Relaxed point defects in CuPrO2 (R-3m)

Each is one defect in a periodic cell, named by the atoms that it adds and removes. Nearby atoms may have rearranged, and its site needn't be the most stable one. Unless it was free, the lattice is the bulk crystal's, which may come from another functional.

O in place of one Cu atom (Cu11O25Pr12, charge -2, atomic moments summing to 1 μB), loosely relaxed in r2SCAN:
48
Lattice="-7.5905 2.1912 -5.6721 -1.8976 -7.6692 -5.6721 -9.4882 1.0956 5.6721" pbc="T T T"
O -9.438 -5.452 -9.665
Pr -9.444 -3.341 -8.679
O -11.335 -4.434 -7.594
O -7.587 -4.393 -7.502
O -9.262 -1.231 -7.52
Cu -11.366 -4.332 -5.789
Cu -7.516 -4.363 -5.705
Cu -15.128 -4.243 -5.678
Cu -9.415 -1.167 -5.697
Cu -3.766 -4.273 -5.573
Cu -5.581 -1.145 -5.579
Cu -13.303 -1.099 -5.521
O -11.372 -4.236 -3.979
O -7.474 -4.323 -3.909
O -15.111 -4.247 -3.887
O -9.399 -1.286 -3.864
O -3.777 -4.242 -3.766
O -5.556 -1.163 -3.771
O -13.238 -1.07 -3.718
Pr -9.471 1.105 -3.364
Pr -9.482 -5.477 -3.004
Pr -5.714 1.146 -3.016
Pr -13.207 -5.467 -2.869
Pr -5.643 -5.413 -2.772
Pr -7.507 -2.181 -2.776
Pr -15.137 -2.162 -2.705
Pr -11.303 -2.163 -2.73
Pr -13.22 1.152 -2.727
Pr -3.649 -2.11 -2.367
O -7.611 0.073 -1.931
O -7.636 -6.479 -1.8
O -9.429 -3.374 -1.812
O -11.248 0.081 -1.814
O -3.802 0.257 -1.84
O -13.207 -3.303 -1.709
O -15.158 0.075 -1.712
O -5.67 -3.272 -1.648
Cu -7.534 0.011 -0.126
Cu -9.35 -3.33 -0.018
O -2.821 -1.635 -0.031
Cu -11.368 0.019 0.002
Cu -3.822 0.09 -0.016
O -7.451 -0.059 1.684
O -9.337 -3.311 1.773
O -11.452 -0.04 1.818
O -3.914 0.168 1.816
Pr -9.434 -1.047 2.785
O -9.406 1.133 3.583

Pr in place of one O atom (Cu12O23Pr13, charge +1, atomic moments summing to 0.9 μB), relaxed in r2SCAN:
48
Lattice="-7.5905 2.1912 -5.6721 -1.8976 -7.6692 -5.6721 -9.4882 1.0956 5.6721" pbc="T T T"
Pr -9.502 -3.272 -8.587
O -11.315 -4.359 -7.394
O -7.657 -4.352 -7.385
O -15.188 -4.455 -7.289
Cu -9.622 -1.137 -5.845
Cu -11.304 -4.448 -5.584
Cu -7.672 -4.407 -5.567
Cu -15.251 -4.534 -5.475
Pr -7.477 0.724 -5.36
O -9.234 -0.787 -4.094
O -5.784 -0.858 -3.957
O -3.906 -4.381 -3.861
O -13.354 -1.091 -3.928
O -11.356 -4.541 -3.781
O -7.639 -4.449 -3.757
O -15.157 -4.54 -3.653
O -11.385 2.187 -3.675
Pr -11.436 -2.241 -3.025
Pr -3.818 -2.187 -2.977
Pr -15.201 -2.242 -2.846
Pr -7.616 -2.198 -2.84
Pr -13.325 1.084 -2.828
Pr -5.708 -5.477 -2.72
Pr -13.219 -5.548 -2.619
Pr -9.49 -5.509 -2.573
Pr -9.621 1.086 -2.468
Pr -5.521 1.054 -2.311
O -1.925 -3.278 -1.975
O -9.531 -3.14 -1.881
O -13.21 -3.214 -1.845
O -5.697 -3.18 -1.849
O -11.492 -0.162 -1.841
O -15.255 -0.022 -1.832
O -7.601 -0.007 -1.764
O -3.661 -0.202 -1.615
Cu -9.705 -3.44 -0.069
Cu -14.935 -0.127 -0.053
Cu -11.458 -5.248 0.019
Cu -13.135 -3.37 -0.009
Cu -5.688 -3.212 -0.048
Cu -11.541 -0.025 -0.047
Cu -7.555 0.074 0.034
Cu -3.626 -0.11 0.199
O -11.437 0.091 1.739
O -9.438 -3.361 1.751
O -7.538 0.093 1.824
Pr -9.493 -1.131 2.424
O -9.473 0.708 3.956

Pr in place of one O atom (Cu12O23Pr13, charge +3), loosely relaxed in r2SCAN:
48
Lattice="-7.5905 2.1912 -5.6721 -1.8976 -7.6692 -5.6721 -9.4882 1.0956 5.6721" pbc="T T T"
Cu -9.305 -5.01 -10.91
Pr -9.473 -3.148 -8.303
O -15.156 -4.406 -7.379
O -11.331 -4.381 -7.401
O -7.603 -4.381 -7.407
O -9.368 -0.907 -7.364
Pr -7.635 -0.104 -5.839
Cu -10.33 -1.18 -5.686
Cu -15.152 -4.43 -5.568
Cu -7.618 -4.4 -5.588
Cu -11.326 -4.347 -5.577
Cu -13.049 -1.074 -5.645
O -9.336 -0.953 -4.07
O -5.79 -1.024 -4.036
O -13.301 -1.083 -3.858
O -11.396 -4.479 -3.766
O -15.057 -4.395 -3.752
O -7.612 -4.38 -3.776
O -3.739 -4.334 -3.769
Pr -11.416 -2.227 -2.861
Pr -3.825 -2.133 -2.864
Pr -5.679 -5.463 -2.785
Pr -15.183 -2.191 -2.813
Pr -13.318 1.131 -2.838
Pr -9.465 -5.507 -2.69
Pr -7.603 -2.206 -2.701
Pr -9.612 1.107 -2.666
Pr -5.566 1.136 -2.733
Pr -13.232 -5.489 -2.581
O -7.573 0.104 -1.902
O -9.524 -3.262 -1.785
O -5.661 -3.224 -1.764
O -11.442 -0.03 -1.804
O -13.246 -3.21 -1.715
O -3.828 -0.024 -1.721
O -15.383 0.11 -1.745
Cu -14.557 -0.23 -0.069
Cu -7.508 0.166 -0.104
Cu -9.633 -3.462 0.003
Cu -11.684 0.051 -0.023
Cu -13.217 -3.15 0.096
Cu -3.819 -0.074 0.082
O -7.51 0.108 1.695
O -9.513 -3.325 1.8
O -11.493 0.144 1.765
O -3.816 0.01 1.88
Pr -9.493 -1.011 2.197
O -9.467 0.712 4.046

Pr in place of one O atom (Cu12O23Pr13, charge +5), loosely relaxed in r2SCAN:
48
Lattice="-7.5905 2.1912 -5.6721 -1.8976 -7.6692 -5.6721 -9.4882 1.0956 5.6721" pbc="T T T"
Pr -9.455 -3.05 -8.022
O -15.112 -4.431 -7.417
O -11.287 -4.42 -7.413
O -7.602 -4.402 -7.397
O -9.332 -0.818 -7.241
Pr -7.708 0.062 -5.768
Cu -13.053 -1.062 -5.664
Cu -15.166 -4.483 -5.607
Cu -11.295 -4.46 -5.595
Cu -7.585 -4.4 -5.581
Cu -10.521 -0.671 -5.568
O -9.25 -0.768 -4.07
O -5.722 -0.97 -3.962
O -13.344 -1.13 -3.888
O -11.34 -4.515 -3.794
O -15.191 -4.444 -3.784
O -7.54 -4.366 -3.783
O -3.595 -4.431 -3.806
O -11.333 2.091 -3.757
Pr -11.45 -2.284 -2.9
Pr -3.811 -2.191 -2.922
Pr -13.33 1.098 -2.856
Pr -13.266 -5.52 -2.841
Pr -9.374 -5.483 -2.765
Pr -5.629 -5.525 -2.811
Pr -15.213 -2.235 -2.843
Pr -7.565 -2.195 -2.722
Pr -5.475 1.027 -2.482
Pr -9.685 0.992 -2.429
O -7.55 0.086 -1.854
O -13.261 -3.301 -1.751
O -5.62 -3.267 -1.79
O -9.508 -3.229 -1.795
O -11.557 -0.151 -1.781
O -3.693 -0.13 -1.673
O -15.485 0.119 -1.739
Cu -11.46 -5.219 -0.35
Cu -14.694 -0.092 -0.055
Cu -7.503 0.145 -0.054
Cu -9.746 -3.468 -0.022
Cu -11.703 -0.066 -0.005
Cu -13.04 -3.381 0.053
Cu -3.685 -0.292 0.127
O -7.55 0.077 1.738
O -9.618 -3.422 1.783
O -11.436 0.021 1.763
Pr -9.47 -1.122 2.22
O -9.52 0.919 4.247

Pr in place of one O atom (Cu12O23Pr13, charge +2, atomic moments summing to 0.7 μB), loosely relaxed in r2SCAN:
48
Lattice="-7.5905 2.1912 -5.6721 -1.8976 -7.6692 -5.6721 -9.4882 1.0956 5.6721" pbc="T T T"
Pr -9.488 -3.124 -8.267
O -11.33 -4.414 -7.459
O -15.183 -4.38 -7.376
O -7.633 -4.392 -7.424
O -9.235 -0.875 -7.383
Pr -7.665 -0.053 -5.86
Cu -15.191 -4.384 -5.568
Cu -7.661 -4.39 -5.609
Cu -11.278 -4.054 -5.619
Cu -10.344 -1.568 -5.642
Cu -12.957 -1.196 -5.627
Cu -18.712 -3.837 -5.217
O -9.179 -0.862 -4.159
O -5.718 -1.053 -3.956
O -11.41 -4.484 -3.803
O -15.073 -4.388 -3.759
O -7.62 -4.386 -3.8
O -3.742 -4.294 -3.771
O -13.363 -1.065 -3.828
Pr -11.45 -2.23 -2.918
Pr -5.682 -5.451 -2.767
Pr -15.2 -2.183 -2.807
Pr -13.331 1.116 -2.797
Pr -9.489 -5.5 -2.725
Pr -7.601 -2.2 -2.728
Pr -3.811 -2.162 -2.698
Pr -9.601 1.098 -2.681
Pr -5.563 1.12 -2.735
Pr -13.224 -5.487 -2.625
O -7.565 0.103 -1.869
O -9.543 -3.251 -1.81
O -5.734 -3.237 -1.76
O -11.418 -0.044 -1.816
O -13.258 -3.225 -1.73
O -3.808 0.021 -1.686
O -15.378 0.084 -1.716
Cu -7.474 0.139 -0.074
Cu -9.633 -3.473 -0.019
Cu -14.627 -0.296 -0.022
Cu -11.685 0.021 -0.034
Cu -13.234 -3.109 0.085
Cu -3.83 -0.003 0.114
O -7.505 0.082 1.721
O -9.519 -3.339 1.779
O -11.546 0.113 1.762
O -3.838 0.011 1.908
Pr -9.527 -1.021 2.184
O -9.475 0.748 3.966

Pr in place of one O atom (Cu12O23Pr13, charge +4, atomic moments summing to 0.5 μB), loosely relaxed in r2SCAN:
48
Lattice="-7.5905 2.1912 -5.6721 -1.8976 -7.6692 -5.6721 -9.4882 1.0956 5.6721" pbc="T T T"
Pr -9.491 -3.057 -8.186
O -7.624 -4.376 -7.471
O -11.334 -4.383 -7.421
O -15.234 -4.326 -7.387
O -9.368 -0.861 -7.301
Pr -7.561 -0.166 -5.776
Cu -7.571 -4.349 -5.656
Cu -18.053 -3.887 -5.663
Cu -11.398 -4.417 -5.598
Cu -15.384 -4.331 -5.57
Cu -13.053 -0.997 -5.633
Cu -10.449 -0.717 -5.617
O -5.812 -1.041 -4.061
O -9.284 -0.854 -4.062
O -7.546 -4.323 -3.85
O -13.311 -1.036 -3.852
O -11.472 -4.489 -3.788
O -15.068 -4.437 -3.769
O -3.72 -4.336 -3.792
O -11.428 2.144 -3.729
Pr -9.429 -5.461 -2.946
Pr -15.21 -2.2 -2.913
Pr -11.453 -2.237 -2.888
Pr -3.837 -2.129 -2.876
Pr -5.676 -5.466 -2.793
Pr -7.597 -2.201 -2.667
Pr -13.359 1.118 -2.715
Pr -5.535 1.104 -2.678
Pr -13.235 -5.483 -2.521
Pr -9.667 1.05 -2.539
O -7.56 0.103 -1.886
O -9.539 -3.299 -1.834
O -5.655 -3.234 -1.754
O -13.293 -3.168 -1.729
O -11.479 -0.091 -1.736
O -15.439 0.018 -1.709
O -3.827 -0.047 -1.658
Cu -14.55 -0.53 -0.062
Cu -7.486 0.083 -0.089
Cu -9.642 -3.561 -0.046
Cu -11.689 0.005 0.044
Cu -13.294 -3.013 0.078
Cu -3.837 -0.236 0.145
O -7.506 0.015 1.704
O -9.601 -3.334 1.754
O -11.47 0.166 1.826
Pr -9.507 -1.039 2.255
O -9.387 0.741 4.12

Pr in place of one Cu atom (Cu11O24Pr13, charge +2), loosely relaxed in r2SCAN:
48
Lattice="-7.5905 2.1912 -5.6721 -1.8976 -7.6692 -5.6721 -9.4882 1.0956 5.6721" pbc="T T T"
O -9.361 -5.589 -9.524
Pr -9.505 -3.276 -8.616
O -11.337 -4.337 -7.484
O -7.642 -4.245 -7.433
O -15.398 -4.356 -7.33
Cu -9.386 -0.991 -5.794
Cu -11.408 -4.373 -5.687
Cu -3.911 -4.203 -5.661
Cu -5.551 -1.48 -5.66
Cu -7.539 -4.253 -5.642
Cu -15.259 -4.365 -5.537
O -9.454 -0.978 -3.995
O -11.479 -4.39 -3.89
O -7.532 -4.379 -3.855
O -3.888 -4.352 -3.855
O -13.361 -1.02 -3.86
O -5.709 -0.876 -3.923
O -15.274 -4.434 -3.737
Pr -9.5 -5.434 -3.035
Pr -7.612 -2.155 -2.899
Pr -11.415 -2.15 -2.949
Pr -15.215 -2.162 -2.844
Pr -3.808 -2.154 -2.832
Pr -13.302 1.126 -2.781
Pr -9.519 1.121 -2.771
Pr -13.275 -5.467 -2.713
Pr -5.728 -5.434 -2.689
Pr -5.654 1.123 -2.336
O -9.524 -3.257 -1.953
O -1.819 -3.237 -1.927
O -13.291 -3.203 -1.796
O -5.724 -3.175 -1.795
O -11.395 -0.025 -1.83
O -7.657 -0.038 -1.786
O -3.723 -0.057 -1.652
O -15.37 0.127 -1.731
Cu -9.49 -3.319 -0.158
Cu -5.757 -3.168 0.009
Cu -7.588 -0.059 -0.006
Cu -11.486 0.042 -0.04
Pr -16.193 2.197 -0.028
Cu -3.807 -0.03 0.144
O -9.487 -3.381 1.641
O -7.54 -0.009 1.772
O -11.48 0.11 1.757
O -3.844 0.064 1.936
Pr -9.559 -1.13 2.382
O -9.422 0.964 3.828

Pr in place of one Cu atom (Cu11O24Pr13, charge +1, atomic moments summing to 0.5 μB), loosely relaxed in r2SCAN:
48
Lattice="-7.5905 2.1912 -5.6721 -1.8976 -7.6692 -5.6721 -9.4882 1.0956 5.6721" pbc="T T T"
O -9.396 -5.549 -9.443
Pr -9.513 -3.277 -8.558
O -11.37 -4.351 -7.464
O -15.304 -4.37 -7.401
O -7.607 -4.257 -7.427
Cu -9.426 -0.998 -5.766
Cu -11.431 -4.379 -5.67
Cu -3.872 -4.312 -5.681
Cu -5.667 -1.261 -5.665
Cu -15.14 -4.366 -5.599
Cu -7.55 -4.259 -5.638
O -9.525 -1.012 -3.953
O -11.465 -4.388 -3.874
O -7.543 -4.371 -3.854
O -3.87 -4.382 -3.873
O -13.338 -1.039 -3.885
O -5.686 -0.86 -3.883
O -15.304 -4.474 -3.794
Pr -9.504 -5.427 -2.981
Pr -7.619 -2.129 -2.954
Pr -15.212 -2.186 -2.902
Pr -11.417 -2.163 -2.912
Pr -3.811 -2.172 -2.874
Pr -13.296 -5.479 -2.762
Pr -13.315 1.104 -2.763
Pr -9.502 1.115 -2.788
Pr -5.718 -5.448 -2.719
Pr -5.655 1.107 -2.328
O -1.887 -3.257 -1.91
O -9.497 -3.238 -1.938
O -13.321 -3.241 -1.818
O -5.738 -3.182 -1.824
O -7.653 -0.056 -1.768
O -15.315 0.045 -1.793
O -11.394 -0.019 -1.835
O -3.723 -0.076 -1.665
Cu -9.506 -3.381 -0.132
Cu -5.752 -3.204 -0.018
Cu -7.604 -0.062 0.017
Cu -11.461 0.053 -0.044
Pr -16.065 2.566 -0.008
Cu -3.792 -0.043 0.131
O -9.512 -3.361 1.681
O -7.556 -0.011 1.798
O -11.47 0.083 1.752
O -3.829 0.037 1.919
Pr -9.566 -1.14 2.501
O -9.483 1.001 3.801

Cu in place of one O atom (Cu13O23Pr12, charge +1), loosely relaxed in r2SCAN:
48
Lattice="-7.5905 2.1912 -5.6721 -1.8976 -7.6692 -5.6721 -9.4882 1.0956 5.6721" pbc="T T T"
Pr -9.438 -3.193 -8.381
O -7.608 -4.51 -7.569
O -15.166 -4.428 -7.498
O -11.315 -4.412 -7.43
O -9.434 -1.054 -7.398
Cu -7.552 -4.48 -5.752
Cu -15.13 -4.419 -5.691
Cu -3.721 -4.562 -5.572
Cu -11.347 -4.395 -5.626
Cu -13.255 -1.099 -5.645
Cu -9.496 -1.046 -5.587
Cu -3.724 -6.986 -4.657
O -15.046 -4.415 -3.888
O -7.475 -4.395 -3.943
O -5.626 -1.17 -3.924
O -11.393 -4.395 -3.827
O -3.782 -4.368 -3.763
O -13.229 -1.154 -3.846
O -9.53 -1.051 -3.775
Pr -5.6 1.048 -3.028
Pr -9.416 -5.499 -2.938
Pr -15.151 -2.232 -2.85
Pr -7.578 -2.205 -2.921
Pr -13.257 1.076 -2.893
Pr -11.372 -2.254 -2.751
Pr -3.77 -2.196 -2.776
Pr -13.205 -5.506 -2.691
Pr -5.681 -5.46 -2.712
Pr -9.54 0.975 -2.482
O -15.104 -0.008 -1.851
O -7.47 0.039 -1.891
O -9.419 -3.354 -1.803
O -5.718 -3.255 -1.772
O -3.901 0.041 -1.829
O -13.288 -3.313 -1.707
O -11.461 -0.034 -1.701
Cu -15.093 -0.028 -0.05
Cu -7.431 -0.003 -0.076
Cu -11.223 -6.138 0.02
Cu -9.515 -3.451 0.01
Cu -3.923 0.008 -0.027
Cu -11.434 -0.002 0.102
O -7.529 -0.05 1.721
O -9.465 -3.306 1.822
O -3.617 0.023 1.777
O -11.368 0.007 1.896
Pr -9.428 -1.084 2.84
O -9.3 1.08 3.86

Cu in place of one O atom (Cu13O23Pr12, charge +3), loosely relaxed in r2SCAN:
48
Lattice="-7.5905 2.1912 -5.6721 -1.8976 -7.6692 -5.6721 -9.4882 1.0956 5.6721" pbc="T T T"
Pr -9.376 -3.152 -8.118
O -15.18 -4.498 -7.453
O -11.266 -4.471 -7.497
O -7.54 -4.465 -7.448
O -9.532 -1.01 -7.382
Cu -11.278 -4.478 -5.692
Cu -15.192 -4.52 -5.648
Cu -7.491 -4.453 -5.627
Cu -9.526 -1.019 -5.579
Cu -4.024 -6.474 -4.628
O -3.649 -4.648 -3.944
O -11.327 -4.45 -3.905
O -13.255 -1.14 -3.924
O -5.66 -1.08 -3.888
O -11.117 2.181 -3.907
O -15.206 -4.495 -3.848
O -7.442 -4.448 -3.818
O -9.452 -1.053 -3.788
Pr -3.748 -2.27 -3.055
Pr -15.168 -2.235 -2.959
Pr -13.22 -5.531 -2.935
Pr -9.422 -5.511 -2.883
Pr -11.36 -2.26 -2.918
Pr -7.555 -2.216 -2.877
Pr -13.299 1.021 -2.899
Pr -5.5 0.945 -2.61
Pr -5.729 -5.499 -2.492
Pr -9.581 0.91 -2.485
O -13.269 -3.297 -1.869
O -9.474 -3.336 -1.754
O -5.587 -3.251 -1.843
O -3.7 -0.209 -1.826
O -15.112 -0.076 -1.828
O -11.472 -0.097 -1.761
O -7.527 -0.005 -1.795
Cu -11.429 -5.198 -0.348
Cu -13.031 -3.336 -0.09
Cu -9.682 -3.421 0.05
Cu -5.59 -3.252 -0.041
Cu -3.674 -0.284 -0.028
Cu -11.386 -0.096 0.034
Cu -15.105 -0.048 -0.02
Cu -7.554 -0.007 0.019
O -11.265 -0.067 1.818
O -7.609 -0.048 1.817
O -9.575 -3.293 1.858
Pr -9.438 -1.048 3.009
O -9.439 1.173 4.005

Cu in place of one O atom (Cu13O23Pr12, charge -1), loosely relaxed in r2SCAN:
48
Lattice="-7.5905 2.1912 -5.6721 -1.8976 -7.6692 -5.6721 -9.4882 1.0956 5.6721" pbc="T T T"
Pr -9.476 -3.205 -8.466
O -11.32 -4.516 -7.558
O -7.693 -4.529 -7.539
O -15.209 -4.419 -7.468
O -9.504 -1.164 -7.363
Cu -11.349 -4.49 -5.74
Cu -7.637 -4.49 -5.728
Cu -15.209 -4.372 -5.664
Cu -3.671 -4.585 -5.585
Cu -13.361 -1.196 -5.603
Cu -8.817 -0.762 -5.569
Cu -6.314 -0.769 -5.578
Cu -7.58 1.285 -5.344
O -15.157 -4.385 -3.863
O -11.382 -4.395 -3.931
O -7.547 -4.424 -3.925
O -3.852 -4.363 -3.777
O -9.61 -1.261 -3.834
O -5.574 -1.257 -3.815
O -13.308 -1.182 -3.797
O -17.006 -1.065 -3.777
Pr -5.65 0.972 -2.954
Pr -13.252 -5.534 -2.868
Pr -9.481 -5.525 -2.882
Pr -7.586 -2.21 -2.908
Pr -9.559 0.955 -2.913
Pr -5.698 -5.543 -2.818
Pr -11.387 -2.276 -2.753
Pr -13.33 1.024 -2.775
Pr -15.202 -2.228 -2.712
Pr -3.794 -2.249 -2.683
O -7.598 0.028 -1.855
O -9.46 -3.378 -1.753
O -11.364 -0.038 -1.756
O -3.816 0.035 -1.8
O -13.303 -3.394 -1.726
O -5.767 -3.379 -1.732
O -15.12 -0.073 -1.689
Cu -11.343 -5.227 -0.003
Cu -7.585 0.01 -0.03
Cu -3.824 0.007 0.006
Cu -9.561 -3.453 0.074
Cu -11.336 -0.048 0.058
O -7.582 -0.07 1.787
O -3.853 -0.07 1.808
O -11.392 -0.081 1.864
Pr -9.478 -1.108 3.042
O -9.457 1.179 3.881

Cu in place of one O atom (Cu13O23Pr12, charge -3), loosely relaxed in r2SCAN:
48
Lattice="-7.5905 2.1912 -5.6721 -1.8976 -7.6692 -5.6721 -9.4882 1.0956 5.6721" pbc="T T T"
Pr -9.48 -3.157 -8.673
O -7.729 -4.442 -7.606
O -11.329 -4.375 -7.518
O -15.132 -4.342 -7.49
O -9.456 -1.166 -7.411
Cu -7.721 -4.383 -5.791
Cu -15.208 -4.328 -5.677
Cu -11.326 -4.32 -5.686
Cu -13.31 -1.174 -5.621
Cu -9.411 -1.042 -5.582
Cu -6.21 -0.607 -5.586
Cu -8.006 0.91 -5.197
O -7.573 -4.345 -3.989
O -15.136 -4.364 -3.868
O -11.363 -4.247 -3.865
O -3.842 -4.221 -3.815
O -5.523 -1.192 -3.81
O -13.251 -1.113 -3.817
O -9.658 -1.144 -3.764
Pr -5.665 -5.477 -2.995
Pr -7.587 -2.142 -2.956
Pr -5.556 0.997 -2.854
Pr -15.216 -2.148 -2.843
Pr -13.306 1.119 -2.849
Pr -13.281 -5.466 -2.684
Pr -9.478 -5.39 -2.712
Pr -9.622 1.062 -2.714
Pr -11.408 -2.255 -2.55
Pr -3.808 -2.171 -2.587
O -9.314 -3.173 -1.756
O -7.572 0.084 -1.85
O -5.799 -3.352 -1.75
O -13.431 -3.225 -1.723
O -15.126 -0.01 -1.704
O -11.451 0.031 -1.67
O -3.813 0.081 -1.657
Cu -11.519 -5.711 -0.136
Cu -10.061 -3.852 -0.001
Cu -7.566 0.086 -0.032
Cu -12.9 -3.792 0.058
Cu -11.42 0.024 0.139
Cu -2.542 0.148 0.215
O -9.413 -3.153 1.784
O -7.536 0.012 1.771
O -3.84 -0.047 1.813
O -11.453 -0.032 1.929
Pr -9.443 -1.082 2.974
O -9.424 1.133 3.632

Cu in place of one O atom (Cu13O23Pr12, charge +2, atomic moments summing to 0.7 μB), loosely relaxed in r2SCAN:
48
Lattice="-7.5905 2.1912 -5.6721 -1.8976 -7.6692 -5.6721 -9.4882 1.0956 5.6721" pbc="T T T"
Pr -9.39 -3.177 -8.246
O -15.185 -4.468 -7.463
O -11.286 -4.451 -7.463
O -7.564 -4.483 -7.492
O -9.501 -1.037 -7.407
Cu -15.165 -4.469 -5.656
Cu -7.518 -4.474 -5.673
Cu -11.318 -4.442 -5.658
Cu -9.517 -1.058 -5.6
Cu -3.831 -6.664 -4.617
O -15.129 -4.462 -3.854
O -11.366 -4.431 -3.866
O -7.46 -4.43 -3.864
O -13.243 -1.138 -3.894
O -5.66 -1.107 -3.909
O -3.759 -4.56 -3.846
O -9.487 -1.067 -3.8
Pr -3.763 -2.248 -2.981
Pr -9.423 -5.507 -2.903
Pr -11.377 -2.261 -2.851
Pr -15.155 -2.226 -2.91
Pr -7.565 -2.218 -2.892
Pr -13.279 1.053 -2.897
Pr -13.211 -5.528 -2.803
Pr -5.538 0.984 -2.761
Pr -5.711 -5.475 -2.577
Pr -9.563 0.948 -2.53
O -13.27 -3.302 -1.792
O -9.458 -3.338 -1.788
O -5.635 -3.232 -1.815
O -11.453 -0.068 -1.757
O -3.79 -0.124 -1.813
O -15.105 -0.04 -1.839
O -7.518 0.011 -1.84
Cu -11.313 -5.556 -0.151
Cu -9.656 -3.458 0.022
Cu -13.055 -3.432 0
Cu -5.61 -3.251 -0.015
Cu -11.402 -0.06 0.042
Cu -3.794 -0.132 -0.011
Cu -15.101 -0.027 -0.036
Cu -7.509 -0.009 -0.026
O -9.517 -3.288 1.833
O -7.573 -0.051 1.771
O -11.31 -0.033 1.832
O -3.591 0.039 1.793
Pr -9.431 -1.074 2.924
O -9.368 1.117 3.945

Cu in place of one O atom (Cu13O23Pr12, charge -2, atomic moments summing to 0.6 μB), loosely relaxed in r2SCAN:
48
Lattice="-7.5905 2.1912 -5.6721 -1.8976 -7.6692 -5.6721 -9.4882 1.0956 5.6721" pbc="T T T"
Pr -9.533 -3.165 -8.662
O -7.745 -4.423 -7.595
O -11.336 -4.381 -7.533
O -15.158 -4.333 -7.5
O -9.456 -1.146 -7.404
Cu -7.713 -4.374 -5.786
Cu -11.348 -4.351 -5.707
Cu -15.212 -4.329 -5.679
Cu -3.569 -4.955 -5.608
Cu -13.347 -1.156 -5.62
Cu -9.356 -0.975 -5.577
Cu -5.948 -0.849 -5.575
Cu -7.761 0.887 -5.141
O -7.57 -4.328 -3.988
O -15.16 -4.365 -3.862
O -11.394 -4.281 -3.894
O -3.855 -4.177 -3.809
O -9.631 -1.16 -3.768
O -5.593 -1.181 -3.768
O -13.29 -1.095 -3.819
Pr -5.669 -5.483 -3
Pr -9.481 -5.442 -2.857
Pr -7.61 -2.171 -2.878
Pr -15.23 -2.165 -2.825
Pr -5.573 1.026 -2.79
Pr -13.286 1.132 -2.842
Pr -9.611 1.057 -2.753
Pr -13.273 -5.448 -2.691
Pr -11.447 -2.235 -2.647
Pr -3.803 -2.167 -2.585
O -9.438 -3.291 -1.784
O -7.592 0.061 -1.837
O -5.803 -3.35 -1.746
O -13.419 -3.197 -1.738
O -15.168 0.019 -1.728
O -11.441 0.023 -1.688
O -3.792 0.075 -1.65
Cu -11.51 -5.674 -0.086
Cu -9.831 -3.681 0.017
Cu -7.597 0.048 -0.028
Cu -11.415 0.03 0.123
Cu -2.574 0.299 0.209
O -9.475 -3.183 1.805
O -3.826 -0.063 1.782
O -7.565 -0.02 1.77
O -11.443 -0.015 1.921
Pr -9.478 -1.049 2.965
O -9.398 1.153 3.712

Cu in place of one O atom (Cu13O23Pr12, charge -4, atomic moments summing to 0.6 μB), relaxed in r2SCAN:
48
Lattice="-7.5905 2.1912 -5.6721 -1.8976 -7.6692 -5.6721 -9.4882 1.0956 5.6721" pbc="T T T"
Pr -9.512 -3.174 -8.716
O -7.73 -4.428 -7.614
O -15.141 -4.36 -7.48
O -11.349 -4.386 -7.509
O -9.519 -1.212 -7.434
Cu -7.722 -4.346 -5.798
Cu -15.177 -4.356 -5.669
Cu -11.364 -4.363 -5.68
Cu -13.346 -1.175 -5.645
Cu -8.963 -0.998 -5.587
Cu -6.426 -0.782 -5.598
Cu -7.871 1.031 -5.081
O -7.588 -4.388 -3.993
O -15.132 -4.392 -3.864
O -11.371 -4.288 -3.86
O -3.895 -4.213 -3.828
O -5.496 -1.174 -3.817
O -13.257 -1.107 -3.848
O -9.712 -1.135 -3.771
Pr -5.674 -5.483 -2.99
Pr -7.606 -2.13 -3.04
Pr -15.225 -2.145 -2.855
Pr -13.315 1.105 -2.862
Pr -5.565 0.996 -2.844
Pr -9.484 -5.396 -2.691
Pr -9.628 1.03 -2.712
Pr -13.275 -5.467 -2.639
Pr -11.404 -2.263 -2.569
Pr -3.81 -2.187 -2.58
O -5.821 -3.356 -1.769
O -13.474 -3.199 -1.758
O -9.296 -3.179 -1.788
O -7.576 0.056 -1.838
O -15.085 -0.019 -1.723
O -11.476 0.017 -1.659
O -3.814 0.072 -1.658
Cu -11.52 -5.626 -0.152
Cu -12.811 -3.692 0.024
Cu -10.153 -3.7 -0.027
Cu -7.581 0.071 -0.021
Cu -11.429 0.01 0.15
Cu -2.492 0.215 0.283
O -9.424 -3.153 1.782
O -3.83 -0.054 1.805
O -7.551 0.013 1.781
O -11.446 -0.022 1.944
Pr -9.48 -1.122 3.036
O -9.407 1.103 3.688

Cu in place of one Pr atom (Cu13O24Pr11, charge -2), loosely relaxed in r2SCAN:
48
Lattice="-7.5905 2.1912 -5.6721 -1.8976 -7.6692 -5.6721 -9.4882 1.0956 5.6721" pbc="T T T"
O -9.501 -5.494 -9.56
Pr -9.5 -3.301 -8.529
O -11.374 -4.422 -7.565
O -7.62 -4.425 -7.56
O -9.479 -1.127 -7.489
O -15.229 -4.351 -7.446
Cu -11.625 -4.29 -5.792
Cu -7.374 -4.287 -5.791
Cu -9.485 -1.099 -5.692
Cu -7.598 2.172 -5.679
Cu -15.14 -4.373 -5.636
Cu -3.849 -4.383 -5.616
Cu -5.694 -1.153 -5.645
Cu -13.263 -1.088 -5.599
O -11.806 -4.161 -4.039
O -7.18 -4.164 -4.043
O -9.507 -1.113 -3.9
O -15.143 -4.413 -3.838
O -3.815 -4.371 -3.818
O -17.071 -1.16 -3.84
O -13.273 -1.095 -3.796
O -5.64 -1.114 -3.849
Pr -9.515 1.066 -2.868
Pr -5.682 1.066 -2.873
Pr -13.211 -5.48 -2.829
Pr -5.767 -5.468 -2.824
Pr -11.346 -2.284 -2.803
Pr -7.626 -2.264 -2.839
Pr -15.162 -2.221 -2.84
Pr -3.799 -2.203 -2.783
Pr -13.308 1.09 -2.807
O -7.596 0.037 -1.899
O -15.212 -0.055 -1.766
O -11.372 -0.011 -1.796
O -3.801 -0.002 -1.787
Cu -9.488 -6.373 -1.718
O -13.306 -3.313 -1.735
O -5.684 -3.285 -1.726
O -9.469 -3.077 -1.73
Cu -7.573 -0.242 -0.124
Cu -9.478 -3.237 0.035
Cu -11.387 -0.011 0.005
Cu -3.813 -0.003 0.012
O -7.564 -0.504 1.626
O -11.393 -0.017 1.814
O -3.837 -0.007 1.813
Pr -9.46 -1.123 2.767
O -9.435 1.079 3.857
